Relaxed structures: Pm-3m MgPd(110) on Pmmn Cu3Al(100)

5 cells of MgPd(110) on 3 of Cu3Al(100), with [1-10] along [001]; the film is strained by +1.2% and −2.7% in the plane and +1.3% along its normal. The learned potential PET-MAD placed the film on the substrate, for up to three pairs of terminations. DFT then relaxed up to 6 Å on each side of the interface, with the rest of the substrate held and the rest of the film rigid, and the same atoms of each slab alone.

The interface (18 Al, 54 Cu, 30 Mg and 30 Pd atoms), relaxed in r2SCAN+rVV10:
132
Lattice="4.4982 0 0 0 15.2882 0 0 0 38.4" pbc="T T F"
Al 3.758 2.546 7.22
Al 3.758 7.642 7.22
Al 3.758 12.738 7.22
Cu 1.508 1.272 7.312
Cu 1.505 3.82 7.313
Cu 3.753 5.094 7.312
Cu 1.508 6.368 7.312
Cu 1.505 8.916 7.313
Cu 3.753 10.19 7.312
Cu 1.508 11.464 7.312
Cu 1.505 14.012 7.313
Cu 3.753 15.286 7.312
Al 0.734 -0.001 9.376
Cu 2.978 1.283 9.386
Cu 0.72 2.546 9.389
Cu 2.976 3.812 9.384
Al 0.734 5.096 9.376
Cu 2.978 6.379 9.386
Cu 0.72 7.642 9.389
Cu 2.976 8.908 9.384
Al 0.734 10.192 9.376
Cu 2.978 11.475 9.386
Cu 0.72 12.738 9.389
Cu 2.976 14.004 9.384
Cu 3.748 -0.001 11.453
Cu 1.504 1.27 11.456
Al 3.743 2.549 11.458
Cu 1.504 3.824 11.456
Cu 3.748 5.095 11.453
Cu 1.504 6.366 11.456
Al 3.743 7.645 11.458
Cu 1.504 8.92 11.456
Cu 3.748 10.191 11.453
Cu 1.504 11.462 11.456
Al 3.743 12.741 11.458
Cu 1.504 14.016 11.456
Cu 0.759 2.535 13.541
Cu 2.982 3.808 13.535
Al 0.718 5.09 13.526
Cu 2.957 6.374 13.532
Cu 0.723 7.645 13.524
Cu 2.959 8.916 13.533
Al 0.721 10.199 13.528
Cu 2.985 11.48 13.537
Cu 0.762 12.753 13.543
Al 0.753 -0.001 13.569
Cu 3.001 1.27 13.562
Cu 3.003 14.017 13.564
Al 3.777 2.56 15.65
Cu 1.496 3.841 15.59
Cu 3.691 5.12 15.597
Cu 1.444 6.379 15.597
Al 3.68 7.643 15.625
Cu 1.447 8.908 15.598
Cu 3.697 10.167 15.601
Cu 1.505 11.449 15.595
Cu 3.801 0.002 15.696
Cu 1.559 1.274 15.658
Al 3.784 12.731 15.656
Cu 1.562 14.017 15.661
Cu 0.818 2.582 17.706
Cu 2.956 3.852 17.665
Al 0.658 5.096 17.654
Cu 2.824 6.387 17.715
Cu 0.562 7.646 17.702
Cu 2.836 8.902 17.712
Al 0.677 10.194 17.655
Cu 2.975 11.437 17.672
Cu 0.836 12.709 17.716
Al 0.939 0.004 17.794
Cu 3.121 1.313 17.77
Cu 3.129 13.985 17.775
Pd 1.707 4.613 19.9
Pd 1.696 10.74 19.903
Pd 1.623 1.514 19.957
Mg 3.924 3.063 19.967
Mg 3.985 6.166 20.036
Pd 1.777 7.678 19.951
Mg 3.977 9.189 20.04
Mg 3.916 12.286 19.97
Pd 1.617 13.832 19.958
Mg 3.837 0.029 20.085
Mg 1.653 0.031 22.239
Mg 1.677 3.09 22.193
Pd 3.943 4.607 22.237
Mg 1.705 6.144 22.198
Mg 1.702 9.207 22.199
Pd 3.94 10.744 22.24
Mg 1.674 12.261 22.197
Pd 3.913 1.575 22.263
Pd 3.953 7.676 22.266
Pd 3.912 13.776 22.265
Mg 3.934 0.032 24.49
Pd 1.689 1.567 24.489
Mg 3.94 3.094 24.488
Pd 1.696 4.617 24.48
Mg 3.946 6.143 24.483
Pd 1.696 7.675 24.482
Mg 3.946 9.208 24.484
Pd 1.695 10.733 24.482
Mg 3.939 12.258 24.49
Pd 1.689 13.785 24.489
Mg 1.691 0.031 26.733
Pd 3.941 1.56 26.733
Mg 1.691 3.089 26.733
Pd 3.941 4.618 26.733
Mg 1.691 6.147 26.733
Pd 3.941 7.676 26.733
Mg 1.691 9.204 26.733
Pd 3.941 10.733 26.733
Mg 1.691 12.262 26.733
Pd 3.941 13.791 26.733
Mg 3.937 0.031 28.944
Mg 3.937 3.089 28.944
Mg 3.937 6.147 28.944
Mg 3.937 9.204 28.944
Mg 3.937 12.262 28.944
Pd 1.688 1.56 28.976
Pd 1.688 4.618 28.976
Pd 1.688 7.676 28.976
Pd 1.688 10.733 28.976
Pd 1.688 13.791 28.976
Pd 3.932 1.562 31.07
Pd 3.932 4.62 31.07
Pd 3.932 7.677 31.07
Pd 3.932 10.735 31.07
Pd 3.932 13.793 31.07
Mg 1.685 0.035 31.282
Mg 1.685 3.093 31.282
Mg 1.685 6.15 31.282
Mg 1.685 9.208 31.282
Mg 1.685 12.266 31.282

The strained slab of Pm-3m MgPd(110) alone (30 Mg and 30 Pd atoms), relaxed in r2SCAN+rVV10:
60
Lattice="4.4982 0 0 0 15.2882 0 0 0 25.6" pbc="T T F"
Mg 3.941 0.034 7.059
Mg 3.942 3.092 7.058
Mg 3.942 6.15 7.058
Mg 3.942 9.207 7.058
Mg 3.941 12.265 7.059
Pd 1.693 1.563 7.348
Pd 1.693 4.62 7.348
Pd 1.693 7.678 7.348
Pd 1.692 10.735 7.348
Pd 1.692 13.793 7.348
Pd 3.941 1.562 9.395
Pd 3.941 4.62 9.394
Pd 3.941 7.678 9.394
Pd 3.94 10.735 9.395
Pd 3.94 13.793 9.395
Mg 1.691 0.034 9.47
Mg 1.691 3.091 9.47
Mg 1.691 6.149 9.47
Mg 1.691 9.207 9.471
Mg 1.691 12.264 9.47
Mg 3.935 0.034 11.654
Pd 1.686 1.562 11.709
Mg 3.935 3.091 11.654
Pd 1.686 4.62 11.709
Mg 3.935 6.149 11.654
Pd 1.686 7.677 11.709
Mg 3.935 9.206 11.654
Pd 1.686 10.735 11.709
Mg 3.935 12.264 11.654
Pd 1.685 13.793 11.709
Mg 1.681 0.033 13.92
Pd 3.93 1.562 13.92
Mg 1.681 3.091 13.92
Pd 3.93 4.62 13.92
Mg 1.681 6.148 13.92
Pd 3.93 7.677 13.92
Mg 1.681 9.206 13.92
Pd 3.93 10.735 13.92
Mg 1.681 12.264 13.92
Pd 3.93 13.793 13.92
Mg 3.927 0.033 16.13
Mg 3.927 3.091 16.13
Mg 3.927 6.148 16.13
Mg 3.927 9.206 16.13
Mg 3.927 12.264 16.13
Pd 1.678 1.562 16.163
Pd 1.678 4.62 16.163
Pd 1.678 7.677 16.163
Pd 1.678 10.735 16.163
Pd 1.678 13.793 16.163
Pd 3.922 1.564 18.256
Pd 3.922 4.621 18.256
Pd 3.922 7.679 18.256
Pd 3.922 10.737 18.256
Pd 3.922 13.794 18.256
Mg 1.675 0.037 18.468
Mg 1.675 3.094 18.468
Mg 1.675 6.152 18.468
Mg 1.675 9.21 18.468
Mg 1.675 12.267 18.468
